Relaxed structures from a DFT study of these cases:
- Rh in place of one Ru atom 1.3 Å below the Al-terminated RuAl(100) surface
- Rh in place of one Ru atom 4.3 Å below the Al-terminated RuAl(100) surface

They can include metastable forms, forms that only their symmetry keeps from distorting, and reference structures, such as a clean host or a free molecule. Many lattices were held, and may come from another functional. Learned potentials proposed many of the starting structures, and made any amorphous part.

A slab (40 Al, 1 Rh and 31 Ru atoms), relaxed in rev-vdW-DF2 with the first 24 atoms held:
72
Lattice="8.4615 0 0 0 8.4615 0 0 0 25.5" pbc="T T F"
Al 0 0 5.5
Al 4.231 0 5.5
Al 2.115 2.115 5.5
Al 6.346 2.115 5.5
Al 0 4.231 5.5
Al 4.231 4.231 5.5
Al 2.115 6.346 5.5
Al 6.346 6.346 5.5
Ru 2.115 0 6.996
Ru 6.346 0 6.996
Ru 0 2.115 6.996
Ru 4.231 2.115 6.996
Ru 2.115 4.231 6.996
Ru 6.346 4.231 6.996
Ru 0 6.346 6.996
Ru 4.231 6.346 6.996
Al 0 0 8.492
Al 4.231 0 8.492
Al 2.115 2.115 8.492
Al 6.346 2.115 8.492
Al 0 4.231 8.492
Al 4.231 4.231 8.492
Al 2.115 6.346 8.492
Al 6.346 6.346 8.492
Ru 2.115 0 9.986
Ru 6.346 0 9.986
Ru -0.001 2.116 9.987
Ru 4.231 2.116 9.986
Ru 2.115 4.231 9.986
Ru 6.346 4.231 9.986
Ru -0.001 6.346 9.986
Ru 4.231 6.346 9.986
Al 0.001 0.001 11.474
Al 4.229 0.001 11.474
Al 2.115 2.115 11.474
Al 6.346 2.119 11.477
Al 4.233 4.231 11.476
Al 8.458 4.232 11.477
Al 2.115 6.348 11.474
Al 6.346 6.344 11.477
Ru 2.114 0.001 12.972
Ru 6.345 0.001 12.96
Ru 0 2.116 12.973
Ru 4.229 2.116 12.973
Ru 2.114 4.232 12.96
Ru 6.345 4.232 12.975
Ru 0 6.348 12.973
Ru 4.229 6.348 12.973
Al 4.247 0 14.439
Al 8.444 0.001 14.44
Al 2.115 2.133 14.44
Al 2.115 6.331 14.44
Al 6.345 2.117 14.454
Al 4.23 4.232 14.455
Al 8.46 4.232 14.455
Al 6.346 6.347 14.455
Rh 2.116 0 15.997
Ru 6.345 0.001 16.004
Ru 0.016 2.1 16.031
Ru 4.215 2.1 16.031
Ru 2.115 4.232 16.004
Ru 6.347 4.231 16.029
Ru 0.016 6.363 16.031
Ru 4.216 6.361 16.031
Al 4.245 0 17.288
Al 8.447 0.001 17.288
Al 2.115 2.13 17.288
Al 6.347 2.109 17.268
Al 0.007 4.231 17.269
Al 4.224 4.23 17.267
Al 2.116 6.332 17.288
Al 6.347 6.354 17.267

A slab (40 Al, 1 Rh and 31 Ru atoms), relaxed in rev-vdW-DF2 with the first 24 atoms held:
72
Lattice="8.4615 0 0 0 8.4615 0 0 0 25.5" pbc="T T F"
Al 0 0 5.5
Al 4.231 0 5.5
Al 2.115 2.115 5.5
Al 6.346 2.115 5.5
Al 0 4.231 5.5
Al 4.231 4.231 5.5
Al 2.115 6.346 5.5
Al 6.346 6.346 5.5
Ru 2.115 0 6.996
Ru 6.346 0 6.996
Ru 0 2.115 6.996
Ru 4.231 2.115 6.996
Ru 2.115 4.231 6.996
Ru 6.346 4.231 6.996
Ru 0 6.346 6.996
Ru 4.231 6.346 6.996
Al 0 0 8.492
Al 4.231 0 8.492
Al 2.115 2.115 8.492
Al 6.346 2.115 8.492
Al 0 4.231 8.492
Al 4.231 4.231 8.492
Al 2.115 6.346 8.492
Al 6.346 6.346 8.492
Ru 2.115 0 9.988
Ru 6.346 0 9.988
Ru 0 2.115 9.984
Ru 4.231 2.115 9.984
Ru 2.115 4.231 9.988
Ru 6.346 4.231 9.988
Ru 0 6.346 9.991
Ru 4.231 6.346 9.984
Al 0 0.009 11.472
Al 4.231 0.002 11.479
Al 2.118 2.115 11.479
Al 6.344 2.115 11.479
Al 0 4.222 11.472
Al 4.231 4.229 11.479
Al 2.124 6.346 11.472
Al 6.337 6.346 11.472
Ru 0 2.115 12.969
Ru 4.231 2.115 12.969
Ru 2.112 4.235 12.97
Ru 6.35 4.235 12.97
Rh 0 6.346 12.971
Ru 4.231 6.346 12.969
Ru 2.111 8.457 12.971
Ru 6.351 8.457 12.971
Al 0 0.01 14.457
Al 4.231 0.003 14.453
Al 2.119 2.115 14.452
Al 6.343 2.115 14.452
Al 0 4.22 14.456
Al 4.231 4.228 14.452
Al 2.126 6.346 14.456
Al 6.336 6.346 14.456
Ru 0 2.115 16.016
Ru 4.231 2.115 16.021
Ru 2.115 4.231 16.011
Ru 6.347 4.231 16.011
Ru 0.001 6.346 15.994
Ru 4.231 6.346 16.016
Ru 2.115 8.46 16.012
Ru 6.347 8.46 16.012
Al 2.115 2.115 17.271
Al 6.348 2.114 17.271
Al 0.001 4.236 17.267
Al 4.231 4.231 17.271
Al 2.11 6.345 17.268
Al 6.353 6.345 17.267
Al 0.001 8.455 17.268
Al 4.232 8.459 17.272
